Relaxed crystal structures

Li9Al4Sn5 (P-3m1), relaxed in r2SCAN:
{"group": "P-3m1", "cell": {"a": 4.646, "c": 18.579}, "sites": [["Li", "1a", 0, 0, 0], ["Li", "2c", 0, 0, 0.1626], ["Li", "2d", "1/3", "2/3", 0.2334], ["Li", "2d", "1/3", "2/3", 0.4112], ["Li", "2d", "1/3", "2/3", 0.5548], ["Al", "2c", 0, 0, 0.3421], ["Al", "2d", "1/3", "2/3", 0.0611], ["Sn", "1b", 0, 0, 0.5], ["Sn", "2d", "1/3", "2/3", 0.7142], ["Sn", "2d", "1/3", "2/3", 0.9067]]}

Li4Cu2AlSn (P-4m2), relaxed in r2SCAN:
{"group": "P-4m2", "cell": {"a": 4.337, "c": 6.143}, "sites": [["Al", "1a", 0, 0, 0], ["Sn", "1c", 0.5, 0.5, 0.5], ["Cu", "2g", 0, 0.5, 0.2347], ["Li", "2g", 0, 0.5, 0.7606], ["Li", "1b", 0.5, 0.5, 0], ["Li", "1d", 0, 0, 0.5]]}

Li6AlSn (P4/mmm), relaxed in r2SCAN:
{"group": "P4/mmm", "cell": {"a": 4.631, "c": 6.498}, "sites": [["Al", "1a", 0, 0, 0], ["Sn", "1d", 0.5, 0.5, 0.5], ["Li", "4i", 0, 0.5, 0.2537], ["Li", "1c", 0.5, 0.5, 0], ["Li", "1b", 0, 0, 0.5]]}

Li5MgAlSn (R3m), relaxed in r2SCAN:
{"group": "R3m", "cell": {"a": 4.668, "c": 22.863}, "sites": [["Sn", "3a", 0, 0, 0], ["Mg", "3a", 0, 0, 0.1282], ["Li", "3a", 0, 0, 0.2576], ["Li", "3a", 0, 0, 0.3782], ["Al", "3a", 0, 0, 0.5036], ["Li", "3a", 0, 0, 0.6261], ["Li", "3a", 0, 0, 0.7447], ["Li", "3a", 0, 0, 0.8747]]}

Li6Al2Sn (P-3m1), relaxed in r2SCAN:
{"group": "P-3m1", "cell": {"a": 4.548, "c": 8.509}, "sites": [["Sn", "1a", 0, 0, 0], ["Li", "2d", "1/3", "2/3", 0.119], ["Li", "2d", "1/3", "2/3", 0.8083], ["Li", "2c", 0, 0, 0.3333], ["Al", "2d", "1/3", "2/3", 0.4701]]}

Li6AgAlSn (P3m1), no spin, relaxed in r2SCAN:
{"group": "P3m1", "cell": {"a": 4.528, "c": 8.466}, "sites": [["Sn", "1a", 0, 0, 0], ["Li", "1b", "1/3", "2/3", 0.1412], ["Li", "1c", "2/3", "1/3", 0.8524], ["Li", "1b", "1/3", "2/3", 0.8255], ["Li", "1c", "2/3", "1/3", 0.1823], ["Li", "1a", 0, 0, 0.3374], ["Li", "1a", 0, 0, 0.6618], ["Al", "1b", "1/3", "2/3", 0.4875], ["Ag", "1c", "2/3", "1/3", 0.5129]]}

MgCu3Al4Sn (I-4m2), relaxed in r2SCAN:
{"group": "I-4m2", "cell": {"a": 4.152, "c": 17.781}, "sites": [["Sn", "2a", 0, 0, 0], ["Mg", "2b", 0, 0, 0.5], ["Al", "4e", 0, 0, 0.1704], ["Al", "4e", 0, 0, 0.3287], ["Cu", "4f", 0, 0.5, 0.0929], ["Cu", "2d", 0, 0.5, 0.75]]}

Li5MgAlSn (R3m), no spin, relaxed in r2SCAN:
{"group": "R3m", "cell": {"a": 4.681, "c": 23.083}, "sites": [["Sn", "3a", 0, 0, 0], ["Li", "3a", 0, 0, 0.1264], ["Li", "3a", 0, 0, 0.2497], ["Mg", "3a", 0, 0, 0.3797], ["Al", "3a", 0, 0, 0.504], ["Li", "3a", 0, 0, 0.6277], ["Li", "3a", 0, 0, 0.7578], ["Li", "3a", 0, 0, 0.8781]]}

Li5ZnAlSn (R3m), relaxed in r2SCAN:
{"group": "R3m", "cell": {"a": 4.504, "c": 22.176}, "sites": [["Sn", "3a", 0, 0, 0], ["Zn", "3a", 0, 0, 0.128], ["Li", "3a", 0, 0, 0.2497], ["Li", "3a", 0, 0, 0.3741], ["Al", "3a", 0, 0, 0.4957], ["Li", "3a", 0, 0, 0.6236], ["Li", "3a", 0, 0, 0.7481], ["Li", "3a", 0, 0, 0.8706]]}

Li12Cd3Al3Sn2 (R3m), relaxed in r2SCAN:
{"group": "R3m", "cell": {"a": 4.601, "c": 56.522}, "sites": [["Sn", "3a", 0, 0, 0], ["Cd", "3a", 0, 0, 0.0513], ["Li", "3a", 0, 0, 0.1001], ["Li", "3a", 0, 0, 0.1491], ["Al", "3a", 0, 0, 0.1988], ["Li", "3a", 0, 0, 0.2503], ["Li", "3a", 0, 0, 0.3005], ["Li", "3a", 0, 0, 0.3512], ["Al", "3a", 0, 0, 0.4013], ["Cd", "3a", 0, 0, 0.4505], ["Li", "3a", 0, 0, 0.4997], ["Li", "3a", 0, 0, 0.5489], ["Sn", "3a", 0, 0, 0.5989], ["Li", "3a", 0, 0, 0.6492], ["Li", "3a", 0, 0, 0.6988], ["Li", "3a", 0, 0, 0.7501], ["Al", "3a", 0, 0, 0.8006], ["Cd", "3a", 0, 0, 0.8509], ["Li", "3a", 0, 0, 0.9016], ["Li", "3a", 0, 0, 0.9502]]}

Li2CdAl (F-43m), no spin, relaxed in r2SCAN:
{"group": "F-43m", "cell": {"a": 6.471}, "sites": [["Al", "4a", 0, 0, 0], ["Cd", "4c", 0.25, 0.25, 0.25], ["Li", "4b", 0.5, 0.5, 0.5], ["Li", "4d", 0.75, 0.75, 0.75]]}

Li12Zn3Al3Sn2 (R3m), no spin, relaxed in r2SCAN:
{"group": "R3m", "cell": {"a": 4.462, "c": 55.156}, "sites": [["Sn", "3a", 0, 0, 0], ["Zn", "3a", 0, 0, 0.0499], ["Li", "3a", 0, 0, 0.0978], ["Li", "3a", 0, 0, 0.1455], ["Al", "3a", 0, 0, 0.1939], ["Li", "3a", 0, 0, 0.2466], ["Li", "3a", 0, 0, 0.2984], ["Li", "3a", 0, 0, 0.3509], ["Al", "3a", 0, 0, 0.4001], ["Zn", "3a", 0, 0, 0.4479], ["Li", "3a", 0, 0, 0.4963], ["Li", "3a", 0, 0, 0.5453], ["Sn", "3a", 0, 0, 0.5965], ["Li", "3a", 0, 0, 0.6477], ["Li", "3a", 0, 0, 0.6991], ["Li", "3a", 0, 0, 0.7487], ["Al", "3a", 0, 0, 0.7979], ["Zn", "3a", 0, 0, 0.8473], ["Li", "3a", 0, 0, 0.8973], ["Li", "3a", 0, 0, 0.9484]]}

Li12Zn3Al3Sn2 (R3m), relaxed in PBEsol:
{"group": "R3m", "cell": {"a": 4.431, "c": 54.76}, "sites": [["Sn", "3a", 0, 0, 0], ["Zn", "3a", 0, 0, 0.0501], ["Li", "3a", 0, 0, 0.0981], ["Li", "3a", 0, 0, 0.1459], ["Al", "3a", 0, 0, 0.1944], ["Li", "3a", 0, 0, 0.2466], ["Li", "3a", 0, 0, 0.2985], ["Li", "3a", 0, 0, 0.351], ["Al", "3a", 0, 0, 0.4002], ["Zn", "3a", 0, 0, 0.4482], ["Li", "3a", 0, 0, 0.4966], ["Li", "3a", 0, 0, 0.5456], ["Sn", "3a", 0, 0, 0.5967], ["Li", "3a", 0, 0, 0.6479], ["Li", "3a", 0, 0, 0.6992], ["Li", "3a", 0, 0, 0.7488], ["Al", "3a", 0, 0, 0.7981], ["Zn", "3a", 0, 0, 0.8474], ["Li", "3a", 0, 0, 0.8974], ["Li", "3a", 0, 0, 0.9486]]}

Li12Zn3Al3Sn2 (Imm2), relaxed in PBEsol:
{"group": "Imm2", "cell": {"a": 4.421, "b": 4.424, "c": 32.02}, "sites": [["Sn", "2a", 0, 0, 0], ["Li", "2a", 0, 0, 0.0976], ["Al", "2a", 0, 0, 0.1934], ["Li", "2a", 0, 0, 0.2894], ["Sn", "2a", 0, 0, 0.392], ["Li", "2a", 0, 0, 0.5005], ["Al", "2a", 0, 0, 0.5991], ["Li", "2a", 0, 0, 0.693], ["Al", "2a", 0, 0, 0.7864], ["Li", "2a", 0, 0, 0.8926], ["Zn", "2b", 0, 0.5, 0.052], ["Li", "2b", 0, 0.5, 0.1457], ["Zn", "2b", 0, 0.5, 0.2413], ["Li", "2b", 0, 0.5, 0.339], ["Li", "2b", 0, 0.5, 0.4457], ["Li", "2b", 0, 0.5, 0.5509], ["Zn", "2b", 0, 0.5, 0.6459], ["Li", "2b", 0, 0.5, 0.739], ["Li", "2b", 0, 0.5, 0.8407], ["Li", "2b", 0, 0.5, 0.9461]]}

Li12Zn3Al3Sn2 (R3m), relaxed in r2SCAN:
{"group": "R3m", "cell": {"a": 4.461, "c": 55.17}, "sites": [["Sn", "3a", 0, 0, 0], ["Zn", "3a", 0, 0, 0.0499], ["Li", "3a", 0, 0, 0.0978], ["Li", "3a", 0, 0, 0.1455], ["Al", "3a", 0, 0, 0.1939], ["Li", "3a", 0, 0, 0.2466], ["Li", "3a", 0, 0, 0.2984], ["Li", "3a", 0, 0, 0.3509], ["Al", "3a", 0, 0, 0.4001], ["Zn", "3a", 0, 0, 0.4479], ["Li", "3a", 0, 0, 0.4963], ["Li", "3a", 0, 0, 0.5454], ["Sn", "3a", 0, 0, 0.5965], ["Li", "3a", 0, 0, 0.6477], ["Li", "3a", 0, 0, 0.6991], ["Li", "3a", 0, 0, 0.7486], ["Al", "3a", 0, 0, 0.7979], ["Zn", "3a", 0, 0, 0.8473], ["Li", "3a", 0, 0, 0.8973], ["Li", "3a", 0, 0, 0.9485]]}

Li12Zn3Al3Sn2 (R3m), relaxed in r2SCAN:
{"group": "R3m", "cell": {"a": 4.495, "c": 54.61}, "sites": [["Sn", "3a", 0, 0, 0], ["Zn", "3a", 0, 0, 0.0524], ["Li", "3a", 0, 0, 0.1017], ["Li", "3a", 0, 0, 0.1519], ["Zn", "3a", 0, 0, 0.1998], ["Sn", "3a", 0, 0, 0.2517], ["Li", "3a", 0, 0, 0.3046], ["Li", "3a", 0, 0, 0.3531], ["Al", "3a", 0, 0, 0.402], ["Zn", "3a", 0, 0, 0.45], ["Li", "3a", 0, 0, 0.4981], ["Li", "3a", 0, 0, 0.5485], ["Li", "3a", 0, 0, 0.5985], ["Li", "3a", 0, 0, 0.6529], ["Li", "3a", 0, 0, 0.7025], ["Li", "3a", 0, 0, 0.7517], ["Al", "3a", 0, 0, 0.8008], ["Al", "3a", 0, 0, 0.8499], ["Li", "3a", 0, 0, 0.8987], ["Li", "3a", 0, 0, 0.947]]}
